Relaxed surfaces of PrCuGe (P-6m2)

Miller indices refer to the conventional cell with roughly a = 4.2 Å, c = 4.2 Å. A slab's termination, or an adsorbate's site, needn't be the most stable one. Unless it was free, the lattice is the bulk crystal's, which may come from another functional.

A (10-11) slab (4 Cu, 4 Ge and 4 Pr atoms), relaxed in RPBE with the first 6 atoms held:
12
Lattice="4.2638 0 0 2.1319 5.6245 0 0 0 24.8444" pbc="T T F"
Cu 2.132 0.755 6.78
Pr 4.264 3.121 7.167
Ge 2.132 5.464 7.277
Cu 2.132 3.992 9.315
Pr 2.132 0.776 9.78
Ge 4.264 3.184 10.244
Cu 4.264 1.609 12.112
Pr 2.132 4.061 12.521
Ge 2.132 0.798 13.037
Cu 4.264 4.663 14.89
Pr 4.264 1.468 15.304
Ge 2.132 3.735 15.619

A (10-11) slab with H added as an adsorbate (8 Cu, 8 Ge, 1 H and 8 Pr atoms), relaxed in RPBE with the first 12 atoms held:
25
Lattice="2.1319 5.6245 0 -6.3956 5.6245 0 0 0 24.8444" pbc="T T F"
Ge -2.132 3.714 6.691
Ge -4.264 9.338 6.691
Pr 0 1.435 7.032
Pr -2.132 7.059 7.032
Cu -4.264 4.635 7.44
Cu 0 4.635 7.44
Ge -4.264 6.385 9.315
Ge 0 6.385 9.315
Pr -2.132 3.976 9.78
Pr -4.264 9.601 9.78
Cu 0 1.568 10.244
Cu -2.132 7.193 10.244
Ge 0.005 3.149 12.094
Ge -2.13 8.768 12.115
Pr -4.255 6.337 12.53
Pr -0.004 6.37 12.54
Cu -4.27 9.589 13.03
Cu -2.12 3.931 13.076
Ge -4.228 11.173 14.942
Ge -2.181 5.422 15.047
Pr 0.083 3.106 15.215
Pr -2.22 8.785 15.237
Cu -0.026 6.331 15.541
Cu -4.256 6.444 15.744
H -4.266 7.961 16.364

A (10-11) slab with H added as an adsorbate (8 Cu, 8 Ge, 1 H and 8 Pr atoms), relaxed in RPBE with the first 12 atoms held:
25
Lattice="2.1319 5.6245 0 -6.3956 5.6245 0 0 0 24.8444" pbc="T T F"
Cu -4.264 6.38 6.78
Cu 0 6.38 6.78
Pr 0 3.121 7.167
Pr -2.132 8.745 7.167
Ge -2.132 5.464 7.277
Ge -4.264 11.088 7.277
Cu -2.132 3.992 9.315
Cu -4.264 9.617 9.315
Pr -4.264 6.401 9.78
Pr 0 6.401 9.78
Ge 0 3.184 10.244
Ge -2.132 8.809 10.244
Cu -0.021 1.564 12.099
Cu -2.133 7.219 12.111
Pr -2.153 4.071 12.491
Pr -4.249 9.651 12.536
Ge -4.279 6.359 12.979
Ge -0.005 6.494 13.143
Cu -0.039 4.633 14.882
Cu -4.238 4.7 15.062
Pr -2.247 7.055 15.32
Pr 0.098 1.374 15.373
Ge -2.109 3.524 15.511
Ge -4.312 9.347 15.575
H -4.219 5.982 16.138

A (10-11) slab with CH3 added as an adsorbate (1 C, 8 Cu, 8 Ge, 3 H and 8 Pr atoms), relaxed in RPBE with the first 12 atoms held:
28
Lattice="2.1319 5.6245 0 -6.3956 5.6245 0 0 0 24.8444" pbc="T T F"
Ge -2.132 3.714 6.691
Ge -4.264 9.338 6.691
Pr 0 1.435 7.032
Pr -2.132 7.059 7.032
Cu -4.264 4.635 7.44
Cu 0 4.635 7.44
Ge -4.264 6.385 9.315
Ge 0 6.385 9.315
Pr -2.132 3.976 9.78
Pr -4.264 9.601 9.78
Cu 0 1.568 10.244
Cu -2.132 7.193 10.244
Ge 0.007 3.146 12.092
Ge -2.129 8.762 12.113
Pr 0.001 6.365 12.521
Pr -4.256 6.336 12.553
Cu -4.269 9.577 13.042
Cu -2.12 3.937 13.067
Ge -4.212 11.187 14.92
Ge -2.202 5.437 15.033
Pr 0.072 3.095 15.215
Pr -2.213 8.765 15.229
Cu -0.023 6.308 15.53
Cu -4.263 6.515 15.818
C -4.268 7.926 17.318
H -5.125 8.58 17.587
H -3.394 8.553 17.6
H -4.284 7.128 18.083

A (10-11) slab with CH3 added as an adsorbate (1 C, 8 Cu, 8 Ge, 3 H and 8 Pr atoms), relaxed in RPBE with the first 12 atoms held:
28
Lattice="2.1319 5.6245 0 -6.3956 5.6245 0 0 0 24.8444" pbc="T T F"
Cu -4.264 6.38 6.78
Cu 0 6.38 6.78
Pr 0 3.121 7.167
Pr -2.132 8.745 7.167
Ge -2.132 5.464 7.277
Ge -4.264 11.088 7.277
Cu -2.132 3.992 9.315
Cu -4.264 9.617 9.315
Pr -4.264 6.401 9.78
Pr 0 6.401 9.78
Ge 0 3.184 10.244
Ge -2.132 8.809 10.244
Cu -0.002 1.598 12.108
Cu -2.141 7.234 12.11
Pr -2.134 4.022 12.479
Pr -4.267 9.67 12.591
Ge -0.009 6.384 13.001
Ge -4.267 6.465 13.067
Cu -0.013 4.632 14.824
Cu -4.232 4.657 14.831
Pr -0.039 1.461 15.289
Pr -2.104 7.069 15.275
Ge -2.122 3.741 15.63
Ge -4.254 9.443 15.796
C -4.223 10.391 17.646
H 0.01 0.254 17.673
H 1.301 4.436 18.224
H -3.304 10.105 18.171

A (10-11) slab (3 Cu, 3 Ge and 3 Pr atoms), relaxed in RPBE with the first 5 atoms held:
9
Lattice="4.2638 0 0 2.1319 5.6245 0 0 0 22.0591" pbc="T T F"
Cu 2.132 0.683 6.756
Pr 4.264 3.054 7.165
Ge 2.132 5.409 7.264
Cu 2.132 3.992 9.315
Pr 2.132 0.776 9.78
Ge 4.264 3.124 10.261
Cu 4.264 1.379 12.11
Pr 2.132 3.835 12.537
Ge 2.132 0.46 12.867

A (10-11) slab (3 Cu, 3 Ge and 3 Pr atoms), relaxed in RPBE with the first 5 atoms held:
9
Lattice="4.2638 0 0 2.1319 5.6245 0 0 0 22.0591" pbc="T T F"
Ge 2.132 0.505 6.692
Pr 2.132 3.871 7.03
Cu 4.264 1.424 7.461
Ge 4.264 3.184 9.315
Pr 2.132 0.776 9.78
Cu 2.132 3.987 10.269
Ge 2.132 5.415 12.299
Pr 4.264 3.049 12.395
Cu 2.132 0.682 12.808

A (10-11) slab with N added as an adsorbate (6 Cu, 6 Ge, 1 N and 6 Pr atoms), relaxed in RPBE with the first 10 atoms held:
19
Lattice="2.1319 5.6245 0 -6.3956 5.6245 0 0 0 22.0591" pbc="T T F"
Ge -4.264 6.13 6.692
Ge 0 6.13 6.692
Pr -2.132 3.871 7.03
Pr -4.264 9.495 7.03
Cu 0 1.424 7.461
Cu -2.132 7.049 7.461
Ge 0 3.184 9.315
Ge -2.132 8.809 9.315
Pr -4.264 6.401 9.78
Pr 0 6.401 9.78
Cu -4.262 9.669 10.2
Cu -2.138 3.916 10.305
Ge -2.11 5.542 12.217
Ge -4.25 11.18 12.205
Pr 0.085 3.107 12.422
Pr -2.23 8.661 12.416
N -2.149 3.509 12.457
Cu -4.262 6.214 12.915
Cu 0.025 6.314 12.889

A (10-11) slab with N added as an adsorbate (6 Cu, 6 Ge, 1 N and 6 Pr atoms), relaxed in RPBE with the first 10 atoms held:
19
Lattice="2.1319 5.6245 0 -6.3956 5.6245 0 0 0 22.0591" pbc="T T F"
Cu -4.264 6.308 6.756
Cu 0 6.308 6.756
Pr 0 3.054 7.165
Pr -2.132 8.679 7.165
Ge -2.132 5.409 7.264
Ge -4.264 11.034 7.264
Cu -2.132 3.992 9.315
Cu -4.264 9.617 9.315
Pr -4.264 6.401 9.78
Pr 0 6.401 9.78
Ge 0.007 3.122 10.208
Ge -2.138 8.775 10.235
Cu -2.095 7.031 12.038
Cu -0.076 1.468 12.067
Pr -2.262 3.904 12.699
Pr -4.167 9.562 12.651
Ge -0.006 6.156 12.95
Ge -4.282 6.494 13.109
N -4.282 4.697 13.508

A (10-11) slab with N added as an adsorbate (6 Cu, 6 Ge, 1 N and 6 Pr atoms), relaxed in RPBE with the first 10 atoms held:
19
Lattice="2.1319 5.6245 0 -6.3956 5.6245 0 0 0 22.0591" pbc="T T F"
Ge -4.264 6.13 6.692
Ge 0 6.13 6.692
Pr -2.132 3.871 7.03
Pr -4.264 9.495 7.03
Cu 0 1.424 7.461
Cu -2.132 7.049 7.461
Ge 0 3.184 9.315
Ge -2.132 8.809 9.315
Pr -4.264 6.401 9.78
Pr 0 6.401 9.78
Cu -4.258 9.606 10.241
Cu -2.14 3.881 10.348
N -2.12 2.275 11.847
Ge -2.176 5.442 12.255
Ge -4.253 10.927 12.277
Pr -0.024 2.962 12.434
Pr -2.078 8.55 12.471
Cu 0.008 6.179 12.816
Cu -4.3 6.186 12.899

A (10-11) slab with O added as an adsorbate (8 Cu, 8 Ge, 1 O and 8 Pr atoms), relaxed in RPBE with the first 12 atoms held:
25
Lattice="2.1319 5.6245 0 -6.3956 5.6245 0 0 0 24.8444" pbc="T T F"
Ge -2.132 3.714 6.691
Ge -4.264 9.338 6.691
Pr 0 1.435 7.032
Pr -2.132 7.059 7.032
Cu -4.264 4.635 7.44
Cu 0 4.635 7.44
Ge -4.264 6.385 9.315
Ge 0 6.385 9.315
Pr -2.132 3.976 9.78
Pr -4.264 9.601 9.78
Cu 0 1.568 10.244
Cu -2.132 7.193 10.244
Ge 0.012 3.136 12.107
Ge -2.141 8.756 12.142
Pr -4.241 6.32 12.533
Pr -0.021 6.374 12.535
Cu -4.278 9.566 13.009
Cu -2.115 3.916 13.078
Ge -6.387 5.632 14.744
Ge -2.169 5.399 15.014
Pr 0.18 3.062 15.36
Pr -2.333 8.716 15.384
Cu -0.024 6.28 15.564
Cu -4.281 6.281 15.738
O -4.273 8.147 16.364

A (10-11) slab with O added as an adsorbate (8 Cu, 8 Ge, 1 O and 8 Pr atoms), relaxed in RPBE with the first 12 atoms held:
25
Lattice="2.1319 5.6245 0 -6.3956 5.6245 0 0 0 24.8444" pbc="T T F"
Cu -4.264 6.38 6.78
Cu 0 6.38 6.78
Pr 0 3.121 7.167
Pr -2.132 8.745 7.167
Ge -2.132 5.464 7.277
Ge -4.264 11.088 7.277
Cu -2.132 3.992 9.315
Cu -4.264 9.617 9.315
Pr -4.264 6.401 9.78
Pr 0 6.401 9.78
Ge 0 3.184 10.244
Ge -2.132 8.809 10.244
Cu -0.023 1.558 12.145
Cu -2.117 7.24 12.186
Pr -2.127 4.076 12.407
Pr -4.274 9.579 12.504
Ge -4.282 6.304 13.012
Ge 0.014 6.466 13.232
Cu -4.243 4.302 14.705
Cu -0.037 4.412 14.8
Ge -2.142 3.143 15.31
Pr -2.357 6.855 15.413
Pr 0.245 1.303 15.469
Ge -4.258 9.479 15.782
O -4.214 7.666 16.526

A (10-11) slab (8 Cu, 8 Ge and 8 Pr atoms), relaxed in RPBE with the first 12 atoms held:
24
Lattice="2.1319 5.6245 0 -6.3956 5.6245 0 0 0 24.8444" pbc="T T F"
Ge -2.132 3.714 6.691
Ge -4.264 9.338 6.691
Pr 0 1.435 7.032
Pr -2.132 7.059 7.032
Cu -4.264 4.635 7.44
Cu 0 4.635 7.44
Ge -4.264 6.385 9.315
Ge 0 6.385 9.315
Pr -2.132 3.976 9.78
Pr -4.264 9.601 9.78
Cu 0 1.568 10.244
Cu -2.132 7.193 10.244
Ge 0.007 3.141 12.098
Ge -2.125 8.766 12.097
Pr -4.256 6.349 12.532
Pr 0.008 6.35 12.531
Cu -2.124 3.93 13.07
Cu -4.257 9.554 13.069
Ge -2.131 5.427 15.066
Ge -4.261 11.054 15.066
Pr 0.003 3.052 15.17
Pr -2.128 8.675 15.168
Cu -4.262 6.31 15.567
Cu 0 6.307 15.565

A (10-11) slab with OH added as an adsorbate (8 Cu, 8 Ge, 1 H, 1 O and 8 Pr atoms), relaxed in RPBE with the first 12 atoms held:
26
Lattice="2.1319 5.6245 0 -6.3956 5.6245 0 0 0 24.8444" pbc="T T F"
Ge -2.132 3.714 6.691
Ge -4.264 9.338 6.691
Pr 0 1.435 7.032
Pr -2.132 7.059 7.032
Cu -4.264 4.635 7.44
Cu 0 4.635 7.44
Ge -4.264 6.385 9.315
Ge 0 6.385 9.315
Pr -2.132 3.976 9.78
Pr -4.264 9.601 9.78
Cu 0 1.568 10.244
Cu -2.132 7.193 10.244
Ge 0.008 3.151 12.094
Ge -2.133 8.753 12.134
Pr -4.251 6.325 12.515
Pr -0.005 6.357 12.52
Cu -2.119 3.911 13.089
Cu -4.273 9.536 13.062
Ge -6.387 5.622 14.812
Ge -2.153 5.357 15.086
Pr 0.125 3.074 15.275
Pr -2.262 8.724 15.278
Cu -0.027 6.317 15.56
Cu -4.273 6.244 15.746
O -4.257 8.181 16.69
H -4.248 8.06 17.653

A (10-11) slab with H added as an adsorbate (6 Cu, 6 Ge, 1 H and 6 Pr atoms), relaxed in RPBE with the first 10 atoms held:
19
Lattice="2.1319 5.6245 0 -6.3956 5.6245 0 0 0 22.0591" pbc="T T F"
Ge -4.264 6.13 6.692
Ge 0 6.13 6.692
Pr -2.132 3.871 7.03
Pr -4.264 9.495 7.03
Cu 0 1.424 7.461
Cu -2.132 7.049 7.461
Ge 0 3.184 9.315
Ge -2.132 8.809 9.315
Pr -4.264 6.401 9.78
Pr 0 6.401 9.78
Cu -2.14 4.01 10.221
Cu -4.256 9.608 10.258
Ge -2.091 5.528 12.167
Ge -4.31 11.016 12.278
Pr -0.081 3.134 12.439
Pr -2.059 8.703 12.444
Cu -4.283 6.294 12.788
Cu 0.014 6.424 12.973
H -2.125 2.321 13.582

A (10-11) slab with H added as an adsorbate (6 Cu, 6 Ge, 1 H and 6 Pr atoms), relaxed in RPBE with the first 10 atoms held:
19
Lattice="2.1319 5.6245 0 -6.3956 5.6245 0 0 0 22.0591" pbc="T T F"
Cu -4.264 6.308 6.756
Cu 0 6.308 6.756
Pr 0 3.054 7.165
Pr -2.132 8.679 7.165
Ge -2.132 5.409 7.264
Ge -4.264 11.034 7.264
Cu -2.132 3.992 9.315
Cu -4.264 9.617 9.315
Pr -4.264 6.401 9.78
Pr 0 6.401 9.78
Ge -2.131 8.715 10.225
Ge -0.003 3.156 10.308
Cu -0.029 1.358 12.116
Cu -2.106 7.081 12.305
Pr -2.216 3.803 12.549
Pr -4.187 9.383 12.605
Ge 0.027 5.938 12.81
Ge -4.299 6.069 12.811
H -2.101 8.38 13.36

A (10-11) slab with OH added as an adsorbate (6 Cu, 6 Ge, 1 H, 1 O and 6 Pr atoms), relaxed in RPBE with the first 10 atoms held:
20
Lattice="2.1319 5.6245 0 -6.3956 5.6245 0 0 0 22.0591" pbc="T T F"
Ge -4.264 6.13 6.692
Ge 0 6.13 6.692
Pr -2.132 3.871 7.03
Pr -4.264 9.495 7.03
Cu 0 1.424 7.461
Cu -2.132 7.049 7.461
Ge 0 3.184 9.315
Ge -2.132 8.809 9.315
Pr -4.264 6.401 9.78
Pr 0 6.401 9.78
Cu -2.124 3.974 10.266
Cu -4.274 9.588 10.256
Ge -6.386 5.618 12.05
Ge -2.148 5.35 12.301
Pr 0.125 3.069 12.504
Pr -2.245 8.714 12.475
Cu -0.023 6.305 12.818
Cu -4.266 6.234 12.984
O -4.242 8.169 13.896
H -4.226 8.061 14.86

A (10-11) slab with OH added as an adsorbate (6 Cu, 6 Ge, 1 H, 1 O and 6 Pr atoms), relaxed in RPBE with the first 10 atoms held:
20
Lattice="2.1319 5.6245 0 -6.3956 5.6245 0 0 0 22.0591" pbc="T T F"
Cu -4.264 6.308 6.756
Cu 0 6.308 6.756
Pr 0 3.054 7.165
Pr -2.132 8.679 7.165
Ge -2.132 5.409 7.264
Ge -4.264 11.034 7.264
Cu -2.132 3.992 9.315
Cu -4.264 9.617 9.315
Pr -4.264 6.401 9.78
Pr 0 6.401 9.78
Ge 0.004 3.062 10.234
Ge -2.143 8.841 10.428
Cu 0.031 1.084 11.972
Cu -2.227 6.879 12.088
Ge -4.257 5.541 12.66
Pr -4.531 9.252 12.736
Pr -1.878 3.592 12.784
Ge -0.06 6.036 12.79
O 0.063 2.879 14.129
H 0.011 1.971 14.473

A (10-11) slab with O2H added as an adsorbate (8 Cu, 8 Ge, 1 H, 2 O and 8 Pr atoms), relaxed in RPBE with the first 12 atoms held:
27
Lattice="2.1319 5.6245 0 -6.3956 5.6245 0 0 0 24.8444" pbc="T T F"
Ge -2.132 3.714 6.691
Ge -4.264 9.338 6.691
Pr 0 1.435 7.032
Pr -2.132 7.059 7.032
Cu -4.264 4.635 7.44
Cu 0 4.635 7.44
Ge -4.264 6.385 9.315
Ge 0 6.385 9.315
Pr -2.132 3.976 9.78
Pr -4.264 9.601 9.78
Cu 0 1.568 10.244
Cu -2.132 7.193 10.244
Ge 0.008 3.131 12.113
Ge -2.13 8.759 12.123
Pr -4.242 6.318 12.505
Pr -0.019 6.342 12.521
Cu -2.13 3.874 13.113
Cu -4.248 9.5 13.094
Ge 2.108 5.623 14.78
Ge -2.111 5.357 15.063
Pr 0.094 3.093 15.274
Pr -2.221 8.656 15.469
Cu -4.264 6.171 15.552
Cu -0.008 6.339 15.585
O -4.394 8.239 17.185
O -3.147 8.996 17.579
H -4.365 7.495 17.82

A (10-11) slab (8 Cu, 8 Ge and 8 Pr atoms), relaxed in RPBE with the first 12 atoms held:
24
Lattice="2.1319 5.6245 0 -6.3956 5.6245 0 0 0 24.8444" pbc="T T F"
Cu -4.264 6.38 6.78
Cu 0 6.38 6.78
Pr 0 3.121 7.167
Pr -2.132 8.745 7.167
Ge -2.132 5.464 7.277
Ge -4.264 11.088 7.277
Cu -2.132 3.992 9.315
Cu -4.264 9.617 9.315
Pr -4.264 6.401 9.78
Pr 0 6.401 9.78
Ge 0 3.184 10.244
Ge -2.132 8.809 10.244
Cu -0.006 1.607 12.111
Cu -2.14 7.232 12.112
Pr -2.135 4.065 12.519
Pr -4.27 9.691 12.517
Ge -4.27 6.424 13.038
Ge -0.007 6.425 13.035
Cu -4.26 4.655 14.891
Cu 0.004 4.66 14.892
Pr -0.009 1.46 15.302
Pr -2.14 7.084 15.307
Ge -2.127 3.735 15.616
Ge -4.26 9.358 15.616

A (10-11) slab with O added as an adsorbate (6 Cu, 6 Ge, 1 O and 6 Pr atoms), relaxed in RPBE with the first 10 atoms held:
19
Lattice="2.1319 5.6245 0 -6.3956 5.6245 0 0 0 22.0591" pbc="T T F"
Ge -4.264 6.13 6.692
Ge 0 6.13 6.692
Pr -2.132 3.871 7.03
Pr -4.264 9.495 7.03
Cu 0 1.424 7.461
Cu -2.132 7.049 7.461
Ge 0 3.184 9.315
Ge -2.132 8.809 9.315
Pr -4.264 6.401 9.78
Pr 0 6.401 9.78
Cu -4.272 9.61 10.205
Cu -2.122 3.976 10.255
Ge -6.378 5.653 11.982
Ge -2.157 5.414 12.231
Pr 0.193 3.079 12.585
Pr -2.307 8.728 12.577
Cu -0.012 6.278 12.814
Cu -4.267 6.298 12.961
O -4.246 8.171 13.567

A (10-11) slab with O added as an adsorbate (6 Cu, 6 Ge, 1 O and 6 Pr atoms), relaxed in RPBE with the first 10 atoms held:
19
Lattice="2.1319 5.6245 0 -6.3956 5.6245 0 0 0 22.0591" pbc="T T F"
Cu -4.264 6.308 6.756
Cu 0 6.308 6.756
Pr 0 3.054 7.165
Pr -2.132 8.679 7.165
Ge -2.132 5.409 7.264
Ge -4.264 11.034 7.264
Cu -2.132 3.992 9.315
Cu -4.264 9.617 9.315
Pr -4.264 6.401 9.78
Pr 0 6.401 9.78
Ge -0.011 3.133 10.259
Ge -2.118 8.749 10.273
Cu 0.02 1.288 12.027
Cu -2.185 6.984 12.08
Pr -1.983 3.906 12.675
Pr -4.421 9.439 12.663
Ge -4.285 5.972 12.847
Ge -0.009 6.372 12.952
O 0.017 4.582 13.693

A (10-11) slab (6 Cu, 6 Ge and 6 Pr atoms), relaxed in RPBE with the first 10 atoms held:
18
Lattice="2.1319 5.6245 0 -6.3956 5.6245 0 0 0 22.0591" pbc="T T F"
Ge -4.264 6.13 6.692
Ge 0 6.13 6.692
Pr -2.132 3.871 7.03
Pr -4.264 9.495 7.03
Cu 0 1.424 7.461
Cu -2.132 7.049 7.461
Ge 0 3.184 9.315
Ge -2.132 8.809 9.315
Pr -4.264 6.401 9.78
Pr 0 6.401 9.78
Cu -2.131 3.987 10.266
Cu -4.263 9.612 10.266
Ge -2.127 5.414 12.297
Ge -4.259 11.039 12.297
Pr 0.002 3.04 12.393
Pr -2.129 8.664 12.392
Cu -4.259 6.288 12.814
Cu 0.005 6.288 12.814

A (10-11) slab with CO added as an adsorbate (1 C, 6 Cu, 6 Ge, 1 O and 6 Pr atoms), relaxed in RPBE with the first 10 atoms held:
20
Lattice="2.1319 5.6245 0 -6.3956 5.6245 0 0 0 22.0591" pbc="T T F"
Ge -4.264 6.13 6.692
Ge 0 6.13 6.692
Pr -2.132 3.871 7.03
Pr -4.264 9.495 7.03
Cu 0 1.424 7.461
Cu -2.132 7.049 7.461
Ge 0 3.184 9.315
Ge -2.132 8.809 9.315
Pr -4.264 6.401 9.78
Pr 0 6.401 9.78
Cu -4.262 9.607 10.249
Cu -2.134 3.973 10.26
Ge -2.188 5.458 12.233
Ge -4.207 11.141 12.17
Pr 0.002 3.064 12.401
Pr -2.148 8.72 12.409
Cu -0.006 6.285 12.763
Cu -4.261 6.366 13.064
C -4.277 7.529 14.474
O -4.271 8.132 15.482

A (10-11) slab with CO added as an adsorbate (1 C, 6 Cu, 6 Ge, 1 O and 6 Pr atoms), relaxed in RPBE with the first 10 atoms held:
20
Lattice="2.1319 5.6245 0 -6.3956 5.6245 0 0 0 22.0591" pbc="T T F"
Ge -4.264 6.13 6.692
Ge 0 6.13 6.692
Pr -2.132 3.871 7.03
Pr -4.264 9.495 7.03
Cu 0 1.424 7.461
Cu -2.132 7.049 7.461
Ge 0 3.184 9.315
Ge -2.132 8.809 9.315
Pr -4.264 6.401 9.78
Pr 0 6.401 9.78
Cu -2.128 3.973 10.243
Cu -4.262 9.603 10.257
Ge -2.077 5.53 12.123
Ge -4.313 11.074 12.237
Pr -0.008 3.125 12.442
Pr -2.106 8.684 12.408
Cu -4.265 6.279 12.76
Cu -0.012 6.359 13.032
C -1.847 1.952 14.351
O -1.307 2.741 15.056

A (10-11) slab with S added as an adsorbate (8 Cu, 8 Ge, 8 Pr and 1 S atoms), relaxed in RPBE with the first 12 atoms held:
25
Lattice="2.1319 5.6245 0 -6.3956 5.6245 0 0 0 24.8444" pbc="T T F"
Ge -2.132 3.714 6.691
Ge -4.264 9.338 6.691
Pr 0 1.435 7.032
Pr -2.132 7.059 7.032
Cu -4.264 4.635 7.44
Cu 0 4.635 7.44
Ge -4.264 6.385 9.315
Ge 0 6.385 9.315
Pr -2.132 3.976 9.78
Pr -4.264 9.601 9.78
Cu 0 1.568 10.244
Cu -2.132 7.193 10.244
Ge 0.014 3.128 12.112
Ge -2.136 8.769 12.132
Pr -0.02 6.371 12.516
Pr -4.243 6.337 12.555
Cu -4.275 9.557 13.03
Cu -2.114 3.914 13.069
Ge -6.365 5.626 14.746
Ge -2.199 5.458 14.958
Pr 0.07 3.119 15.346
Pr -2.243 8.77 15.375
Cu -0.028 6.325 15.509
Cu -4.294 6.346 15.821
S -4.295 8.184 17.114

A (10-11) slab with S added as an adsorbate (8 Cu, 8 Ge, 8 Pr and 1 S atoms), relaxed in RPBE with the first 12 atoms held:
25
Lattice="2.1319 5.6245 0 -6.3956 5.6245 0 0 0 24.8444" pbc="T T F"
Cu -4.264 6.38 6.78
Cu 0 6.38 6.78
Pr 0 3.121 7.167
Pr -2.132 8.745 7.167
Ge -2.132 5.464 7.277
Ge -4.264 11.088 7.277
Cu -2.132 3.992 9.315
Cu -4.264 9.617 9.315
Pr -4.264 6.401 9.78
Pr 0 6.401 9.78
Ge 0 3.184 10.244
Ge -2.132 8.809 10.244
Cu -0.007 1.568 12.101
Cu -2.129 7.208 12.122
Pr -2.137 4.05 12.48
Pr -4.269 9.604 12.557
Ge -4.282 6.388 13.036
Ge 0.016 6.401 13.051
Cu -4.236 4.571 14.817
Cu -0.042 4.63 14.856
Pr 0.076 1.472 15.42
Pr -2.191 7.003 15.384
Ge -2.133 3.589 15.526
Ge -4.274 9.574 15.697
S -4.226 7.781 17.188
